Relaxed structures: Fm-3m ErSb(100) on P4/mbm Mo3B2(100)

2 cells of ErSb(100) on 2 of Mo3B2(100), with [010] along [010]; the film is strained by +2.7% and −1.8% in the plane and +0.1% along its normal. The learned potential PET-MAD placed the film on the substrate, for up to three pairs of terminations. DFT then relaxed up to 6 Å on each side of the interface, with the rest of the substrate held and the rest of the film rigid, and the same atoms of each slab alone.

The interface (16 B, 8 Er, 24 Mo and 8 Sb atoms), relaxed in r2SCAN+rVV10:
56
Lattice="0 6.0104 0 -6.2842 0 0 0 0 35.84" pbc="T T F"
Mo -4.713 0.924 6.764
Mo -1.57 0.924 6.764
B -3.142 5.398 7.112
B 0 5.398 7.112
Mo -6.282 3.009 7.52
Mo -3.139 3.009 7.52
B -3.142 0.691 8.341
B 0.001 0.691 8.341
Mo -4.713 4.936 8.696
Mo -1.571 4.936 8.696
Mo -4.714 1.992 9.519
Mo -1.572 1.992 9.519
B -3.143 3.67 9.926
B -0.001 3.67 9.926
Mo -3.142 6.007 10.634
Mo 0 6.007 10.634
B -3.142 2.329 11.262
B 0 2.329 11.262
Mo -4.713 4.043 11.646
Mo -1.571 4.043 11.646
Mo -4.719 1.045 12.534
Mo -1.566 1.045 12.534
B -3.142 5.321 12.96
B 0 5.324 12.96
Mo -3.143 3.007 13.578
Mo -0.001 3.014 13.596
B -3.143 0.668 14.27
B -0.001 0.658 14.291
Mo -4.714 4.995 14.701
Mo -1.571 4.995 14.701
Mo -4.716 1.913 15.495
Mo -1.57 1.913 15.495
B -3.143 3.687 15.87
B -0.001 3.678 15.928
Mo -3.143 0.027 16.655
Mo -0.001 0.037 16.752
B -3.143 2.327 17.037
B -0.001 2.306 17.14
Mo -4.69 3.927 17.528
Mo -1.597 3.927 17.528
Sb -3.144 2.309 19.45
Sb -0.002 5.247 19.511
Er -0.002 2.198 19.705
Er -3.145 5.335 19.876
Er -3.147 2.344 22.728
Sb -0.005 2.349 22.737
Er -0.005 5.353 22.711
Sb -3.147 5.349 22.811
Sb -3.147 2.345 25.739
Sb -0.005 5.351 25.739
Er -0.005 2.343 25.826
Er -3.147 5.348 25.826
Er -3.151 2.345 28.732
Er -0.009 5.35 28.732
Sb -0.006 2.346 28.998
Sb -3.148 5.351 28.998

The strained slab of Fm-3m ErSb(100) alone (8 Er and 8 Sb atoms), relaxed in r2SCAN+rVV10:
16
Lattice="0 6.0104 0 -6.2842 0 0 0 0 23.04" pbc="T T F"
Sb -3.162 2.345 6.831
Sb -0.02 5.35 6.831
Er -0.021 2.344 7.087
Er -3.163 5.349 7.087
Er -3.163 2.342 9.956
Er -0.021 5.347 9.956
Sb -0.021 2.342 10.056
Sb -3.163 5.348 10.056
Sb -3.165 2.34 13.023
Sb -0.022 5.345 13.023
Er -0.022 2.337 13.11
Er -3.164 5.342 13.11
Er -3.168 2.339 16.017
Er -0.026 5.344 16.017
Sb -0.023 2.34 16.283
Sb -3.166 5.345 16.283

The interface (16 B, 8 Er, 24 Mo and 8 Sb atoms), relaxed in r2SCAN+rVV10:
56
Lattice="0 6.0104 0 -6.2842 0 0 0 0 35.84" pbc="T T F"
B -6.282 2.411 6.671
B -3.14 2.411 6.671
Mo -4.715 3.976 6.978
Mo -1.573 3.976 6.978
Mo -4.713 1.036 7.671
Mo -1.571 1.036 7.671
B -6.283 5.343 8.085
B -3.141 5.343 8.085
Mo -3.144 3.031 8.824
Mo -0.002 3.031 8.824
B -3.142 0.703 9.386
B 0 0.703 9.386
Mo -4.712 5.011 9.858
Mo -1.569 5.011 9.858
Mo -4.713 1.947 10.767
Mo -1.571 1.947 10.767
B -3.142 3.688 11.115
B 0 3.688 11.115
Mo -3.142 0 11.79
Mo 0 0 11.79
B -6.283 2.332 12.472
B -3.143 2.332 12.472
Mo -4.713 4.035 12.812
Mo -1.571 4.037 12.838
Mo -4.713 1.043 13.76
Mo -1.571 1.041 13.765
B -3.133 5.351 14.107
B -0.009 5.351 14.107
Mo -3.134 3.023 14.807
Mo -0.009 3.023 14.807
B -3.121 0.707 15.499
B -0.021 0.707 15.499
Mo -4.713 4.958 15.802
Mo -1.571 5.005 15.853
Mo -4.713 1.924 16.653
Mo -1.571 2.002 16.777
B -6.278 3.767 17.042
B -3.148 3.766 17.042
Mo -6.224 5.98 17.786
Mo -3.202 5.98 17.786
Er -1.571 4.072 19.291
Sb -1.571 1.174 19.673
Sb -4.713 4.612 19.768
Er -4.713 1.591 19.952
Sb -1.571 4.588 22.69
Er -1.571 1.599 22.828
Er -4.714 4.614 22.828
Sb -4.713 1.609 22.911
Sb -1.571 1.591 25.834
Sb -4.713 4.596 25.834
Er -4.713 1.588 25.921
Er -1.571 4.593 25.921
Er -1.575 1.59 28.827
Er -4.717 4.595 28.827
Sb -4.714 1.591 29.093
Sb -1.572 4.596 29.093

The interface (16 B, 8 Er, 24 Mo and 8 Sb atoms), relaxed in r2SCAN+rVV10:
56
Lattice="0 6.0104 0 -6.2842 0 0 0 0 35.84" pbc="T T F"
Mo -3.146 0.13 6.695
Mo -0.004 0.13 6.695
B -3.146 2.267 7.389
B -0.004 2.267 7.389
Mo -4.711 4.006 7.716
Mo -1.569 4.006 7.716
Mo -4.714 0.981 8.545
Mo -1.572 0.981 8.545
B -3.144 5.27 8.889
B -0.001 5.27 8.889
Mo -3.144 2.999 9.617
Mo -0.002 2.999 9.617
B -3.142 0.673 10.311
B 0 0.673 10.311
Mo -4.714 4.98 10.651
Mo -1.571 4.98 10.651
Mo -4.713 1.969 11.579
Mo -1.571 1.969 11.579
B -3.142 3.682 11.935
B 0 3.682 11.935
Mo -3.142 0 12.612
Mo 0 0 12.612
B -3.142 2.335 13.281
B 0 2.334 13.295
Mo -4.722 4.061 13.66
Mo -1.563 4.061 13.66
Mo -4.723 1.03 14.566
Mo -1.562 1.03 14.566
B -3.143 5.348 14.961
B 0 5.345 15.017
Mo -3.143 3.004 15.558
Mo -0.001 3.016 15.636
B -3.143 0.703 16.257
B -0.001 0.69 16.334
Mo -4.694 5.024 16.729
Mo -1.592 5.024 16.729
Mo -4.707 1.939 17.521
Mo -1.579 1.939 17.522
B -3.143 3.554 17.609
B -0.001 3.759 17.771
Sb -3.144 0.106 19.169
Er -0.002 5.819 19.436
Sb -0.002 2.771 19.828
Er -3.144 3.158 19.975
Sb -0.008 0.011 22.675
Er -3.151 5.992 22.742
Er -0.008 3.044 22.817
Sb -3.15 2.981 22.893
Sb -0.008 2.991 25.788
Sb -3.151 5.996 25.788
Er -3.15 2.988 25.875
Er -0.008 5.993 25.875
Er -0.012 2.99 28.781
Er -3.154 5.995 28.781
Sb -3.151 2.991 29.047
Sb -0.009 5.996 29.047
